Relaxed structures: P-3m1 HfTe2(0001) on P43212 ZnP2(001)

9 cells of HfTe2(0001) on 5 of ZnP2(001), with [1-100] along [110]; the film is strained by +3.7% and −0.2% in the plane and −1.4% along its normal. The learned potential PET-MAD placed the film on the substrate, for up to three pairs of terminations. DFT then relaxed up to 6 Å on each side of the interface, with the rest of the substrate held and the rest of the film rigid, and the same atoms of each slab alone.

The interface (18 Hf, 80 P, 36 Te and 40 Zn atoms), relaxed in r2SCAN+rVV10:
174
Lattice="5.0366 5.0366 0 -15.1099 10.0732 0 0 0 43.2" pbc="T T F"
P -1.407 1.012 6.921
P -6.443 6.048 6.921
P -1.407 6.048 6.921
P -11.48 11.085 6.921
P -6.443 11.085 6.921
Zn -3.005 4.403 7.328
Zn 2.032 4.403 7.328
Zn -13.078 9.44 7.328
Zn -8.041 9.44 7.328
Zn -3.005 9.44 7.328
P 0.034 0.035 8.315
P -2.405 2.392 8.27
P -5.003 5.072 8.315
P 0.034 5.072 8.315
P -7.441 7.429 8.27
P -2.405 7.429 8.27
P -10.039 10.109 8.315
P -5.003 10.109 8.315
P -12.478 12.465 8.27
P -7.441 12.465 8.27
P 0.971 1.59 9.513
P -9.102 6.626 9.513
P -4.066 6.626 9.513
P 0.971 6.626 9.513
P -9.102 11.663 9.513
Zn -0.698 3.268 9.66
Zn -10.771 8.305 9.66
Zn -5.735 8.305 9.66
Zn -0.698 8.305 9.66
Zn -10.771 13.341 9.66
Zn -8.33 5.718 11.513
Zn -3.293 5.718 11.513
Zn 1.743 5.718 11.513
Zn -13.366 10.755 11.513
Zn -8.33 10.755 11.513
P -1.606 4.037 11.667
P 3.431 4.037 11.667
P -11.679 9.074 11.667
P -6.642 9.074 11.667
P -1.606 9.074 11.667
P -2.477 2.422 12.895
P -5.078 4.94 12.861
P -0.042 4.94 12.861
P -7.513 7.459 12.895
P -2.477 7.459 12.895
P -10.115 9.977 12.861
P -5.078 9.977 12.861
P -12.55 12.495 12.895
P -7.513 12.495 12.895
P -10.115 15.014 12.861
P -0.913 1.519 14.089
P -5.949 6.556 14.089
P -0.913 6.556 14.089
P -10.986 11.592 14.089
P -5.949 11.592 14.089
Zn -4.262 3.2 14.243
Zn 0.775 3.2 14.243
Zn -9.298 8.236 14.243
Zn -4.262 8.236 14.243
Zn -9.298 13.273 14.243
Zn -6.873 5.811 16.104
Zn -1.837 5.812 16.104
Zn 3.2 5.812 16.104
Zn -11.91 10.848 16.104
Zn -6.873 10.848 16.104
P -3.518 4.124 16.258
P 1.519 4.124 16.258
P -13.591 9.161 16.258
P -8.554 9.161 16.258
P -3.518 9.161 16.258
P -2.615 2.56 17.452
P 2.422 2.56 17.452
P -5.133 4.995 17.487
P -0.096 4.995 17.487
P 4.94 4.995 17.487
P -7.651 7.597 17.452
P -2.615 7.597 17.452
P -10.17 10.032 17.487
P -5.133 10.032 17.487
P -7.651 12.633 17.452
P -1.004 3.432 18.692
P -11.074 8.467 18.695
P -6.039 8.47 18.687
P -0.996 8.465 18.692
P -11.067 13.501 18.685
Zn 0.679 1.745 18.827
Zn -9.393 6.783 18.821
Zn -4.358 6.78 18.838
Zn 0.683 6.781 18.829
Zn -9.386 11.813 18.845
Zn -1.782 4.342 20.699
Zn 3.272 4.346 20.68
Zn -11.826 9.36 20.727
Zn -6.816 9.395 20.68
Zn -1.756 9.367 20.708
P -8.476 6.01 20.811
P 1.592 6.019 20.833
P -13.525 11.042 20.828
P -3.482 6.018 20.866
P -8.503 11.067 20.88
P 0.015 0.08 22.037
P 0.045 5.057 22.02
P -7.626 7.643 22.043
P -5.007 10.135 22.003
P -2.587 2.602 22.092
P 2.414 2.617 22.051
P -5.027 5.103 22.097
P -2.639 7.657 22.101
P -10.035 10.103 22.092
P -7.637 12.683 22.142
Zn -0.691 6.96 23.143
Zn -10.789 12.038 23.19
Zn -0.662 1.964 23.288
P -4.066 3.551 23.34
Zn -5.739 7.031 23.278
Zn -5.676 12.001 23.253
P -9.127 13.681 23.348
P 1.029 3.616 23.372
P -9.029 8.602 23.368
P -4.057 8.686 23.367
Te -5.185 11.241 26.145
Te -0.701 1.707 26.161
Te 0.413 5.675 26.169
Te -6.289 7.298 26.151
Te -2.319 8.422 26.206
Te -9.094 10.163 26.226
Te -11.847 12.887 26.164
Te -3.474 4.537 26.267
Te -12.971 8.993 26.259
Hf -1.232 4.017 27.907
Hf 2.661 5.07 27.875
Hf -7.944 5.624 27.882
Hf -3.977 6.788 27.921
Hf -10.723 8.494 27.935
Hf -6.85 9.585 27.885
Hf -13.498 11.236 27.903
Hf -0.08 7.922 27.972
Hf -9.589 12.402 27.972
Te -2.846 2.295 29.612
Te 1.032 3.433 29.595
Te -5.699 5.162 29.621
Te -8.462 7.898 29.599
Te -4.58 9.047 29.594
Te -7.322 11.818 29.636
Te -10.185 14.671 29.609
Te -1.743 6.247 29.661
Te -11.273 10.739 29.659
Te -0.627 1.779 32.912
Te -3.425 4.577 32.912
Te 0.493 5.696 32.912
Te -6.223 7.375 32.912
Te -2.305 8.494 32.912
Te -12.938 9.054 32.912
Te -9.021 10.173 32.912
Te -5.104 11.293 32.912
Te -11.819 12.971 32.912
Hf -1.172 4.026 34.626
Hf 2.746 5.145 34.626
Hf -7.887 5.705 34.626
Hf -3.97 6.824 34.626
Hf -0.053 7.943 34.626
Hf -10.685 8.503 34.626
Hf -6.768 9.622 34.626
Hf -13.484 11.301 34.626
Hf -9.566 12.42 34.626
Te -2.836 2.37 36.346
Te 1.082 3.489 36.346
Te -5.634 5.168 36.346
Te -1.717 6.288 36.346
Te -8.432 7.966 36.346
Te -4.515 9.086 36.346
Te -11.23 10.764 36.346
Te -7.313 11.884 36.346
Te -10.111 14.682 36.346

The strained slab of P-3m1 HfTe2(0001) alone (18 Hf and 36 Te atoms), relaxed in r2SCAN+rVV10:
54
Lattice="5.0366 5.0366 0 -15.1099 10.0732 0 0 0 24" pbc="T T F"
Te -0.687 1.727 6.916
Te -3.486 4.527 6.917
Te 0.432 5.646 6.916
Te -6.282 7.325 6.918
Te -2.365 8.444 6.917
Te -13 9.003 6.917
Te -9.082 10.122 6.916
Te -5.164 11.241 6.916
Te -11.879 12.92 6.916
Hf -1.228 3.974 8.637
Hf 2.689 5.092 8.637
Hf -7.942 5.655 8.639
Hf -4.022 6.776 8.639
Hf -0.106 7.895 8.64
Hf -10.742 8.452 8.637
Hf -6.824 9.571 8.637
Hf -13.54 11.25 8.638
Hf -9.621 12.369 8.638
Te -2.894 2.319 10.351
Te 1.022 3.438 10.351
Te -5.692 5.118 10.352
Te -1.775 6.236 10.351
Te -8.491 7.916 10.351
Te -4.574 9.035 10.352
Te -11.288 10.713 10.352
Te -7.371 11.833 10.351
Te -10.169 14.63 10.351
Te -0.629 1.782 13.65
Te -3.427 4.58 13.65
Te 0.491 5.7 13.65
Te -6.225 7.378 13.65
Te -2.308 8.498 13.65
Te -12.94 9.057 13.65
Te -9.023 10.177 13.65
Te -5.106 11.296 13.65
Te -11.821 12.975 13.65
Hf -1.174 4.029 15.364
Hf 2.744 5.148 15.364
Hf -7.889 5.708 15.364
Hf -3.972 6.827 15.364
Hf -0.055 7.947 15.364
Hf -10.688 8.506 15.364
Hf -6.77 9.625 15.364
Hf -13.486 11.304 15.364
Hf -9.568 12.424 15.364
Te -2.838 2.373 17.084
Te 1.079 3.493 17.084
Te -5.636 5.171 17.084
Te -1.719 6.291 17.084
Te -8.434 7.97 17.084
Te -4.517 9.089 17.084
Te -11.232 10.768 17.084
Te -7.315 11.887 17.084
Te -10.113 14.685 17.084
